Relaxed structures from a DFT study of the aqueous cleavage of the Si-O bond of Si(OSiH3)3-OH (a cluster model of SiO2) by HF with H3O⁺; 3 further explicit waters, its parts already together

They can include metastable forms and fragments. Learned potentials proposed many of the starting structures.

The reactants' complex (1 F, 20 H, 8 O and 4 Si atoms, charge +1, singlet), relaxed in B3LYP-D4 in a continuum of water:
33
pbc="F F F"
Si 0.138 -3.871 -1.911
O -0.289 -2.379 -1.343
Si 0.122 -1.046 -0.527
O 1.51 -1.295 0.248
Si 2.727 -0.934 1.3
O 0.282 0.186 -1.595
Si -0.113 0.493 -3.188
O -1.027 -0.656 0.563
F -0.565 2.043 3.411
O -0.908 2.97 1.051
O 1.191 2.533 -0.292
O -2.689 1.379 -0.04
O -0.756 -0.308 3.208
H 0.726 -4.671 -0.811
H -1.088 -4.523 -2.42
H 1.126 -3.719 -3.004
H 2.243 -1.121 2.688
H 3.855 -1.85 1.025
H 3.149 0.474 1.102
H 0.499 -0.538 -4.055
H 0.425 1.832 -3.503
H -1.587 0.475 -3.335
H -1.704 0.029 0.321
H 1.966 2.35 0.264
H -0.82 -0.511 2.234
H -1.63 2.403 0.626
H -0.774 2.631 1.991
H -0.027 2.799 0.521
H 1.012 1.698 -0.775
H -3.571 1.387 0.367
H -2.836 1.525 -0.99
H 0.044 -0.758 3.529
H -0.63 0.971 3.338

The products' complex (1 F, 20 H, 8 O and 4 Si atoms, charge +1, singlet), relaxed in B3LYP-D4 in a continuum of water:
33
pbc="F F F"
Si -0.869 -2.361 2.464
O -1.558 -1.983 1.01
Si -1.604 -1.223 -0.398
O -0.174 -1.108 -1.111
Si 0.909 -1.361 -2.331
O -2.323 0.225 -0.297
Si -3.028 1.252 0.811
O 0.263 0.597 1.48
F -2.538 -2.116 -1.357
O -1.067 2.072 -2.203
O 0.711 2.332 -0.344
O 2.728 -0.556 1.031
O 3.075 1.471 -0.817
H -1.219 -1.331 3.466
H 0.6 -2.462 2.314
H -1.424 -3.67 2.876
H 0.371 -2.378 -3.264
H 2.175 -1.836 -1.73
H 1.131 -0.084 -3.045
H -3.012 0.622 2.149
H -2.265 2.518 0.817
H -4.419 1.498 0.373
H 1.129 0.125 1.43
H 0.219 0.969 2.374
H -0.72 1.73 -3.042
H 3.071 0.683 -0.221
H -1.635 1.363 -1.849
H 0.451 1.675 0.407
H 0.05 2.219 -1.114
H 3.356 -0.579 1.771
H 2.701 -1.466 0.695
H 3.267 1.133 -1.705
H 1.646 2.029 -0.642

An intermediate (1 F, 20 H, 8 O and 4 Si atoms, charge +1, singlet), relaxed in B3LYP-D4 in a continuum of water:
33
pbc="F F F"
Si 1.459 -2.236 0.267
O 0.504 -0.891 0.383
Si -1.01 -0.558 -0.46
O -1.031 -2.104 -1.066
Si -1.985 -2.971 -2.09
O -1.77 -0.198 0.968
Si -3.255 0.384 1.378
O -0.205 0.698 -1.288
F -2.435 -0.153 -1.367
O 2.19 1.106 -1.662
O 3.389 1.708 0.581
O 1.223 0.974 1.917
O -0.542 2.828 1.709
H 0.795 -3.447 0.806
H 1.898 -2.485 -1.127
H 2.658 -1.948 1.095
H -3.373 -3.069 -1.577
H -1.401 -4.331 -2.17
H -2.002 -2.371 -3.446
H -4.328 -0.569 1.003
H -3.26 0.554 2.851
H -3.523 1.697 0.742
H 0.905 0.186 1.308
H 2.6 0.312 -2.049
H 4.184 1.184 0.779
H -0.747 1.187 -1.927
H 1.146 0.903 -1.465
H 2.683 1.323 -0.803
H 3.665 2.639 0.635
H 0.534 1.73 1.842
H 2.075 1.304 1.504
H -0.828 2.904 0.784
H -0.213 3.71 1.944

An intermediate (1 F, 20 H, 8 O and 4 Si atoms, charge +1, singlet), relaxed in B3LYP-D4 in a continuum of water:
33
pbc="F F F"
Si 2.453 -2.488 -1.696
O 1.47 -1.748 -0.595
Si 1.239 -0.208 -0.063
O 0.059 0.714 -0.831
Si 0.184 1.536 -2.288
O 1.961 0.427 1.272
Si 3.25 1.421 1.553
O -0.044 -0.909 1.087
F 2.45 0.415 -1.115
O -2.117 1.425 0.444
O -1.99 -2.23 0.008
O -1.257 0.804 2.821
O -3.942 -0.244 -0.287
H 2.124 -3.932 -1.659
H 3.879 -2.3 -1.341
H 2.208 -1.965 -3.061
H 1.086 2.701 -2.169
H -1.193 2.004 -2.572
H 0.635 0.623 -3.359
H 4.517 0.776 1.133
H 3.286 1.668 3.013
H 3.087 2.71 0.84
H -0.414 -0.323 1.794
H -0.81 -1.429 0.664
H -1.906 1.267 1.421
H -2.876 0.796 0.172
H -1.288 1.127 -0.057
H -2.724 -1.601 -0.175
H -1.728 -2.578 -0.859
H -1.862 0.444 3.491
H -0.717 1.471 3.277
H -4.709 -0.32 0.305
H -4.31 -0.057 -1.168
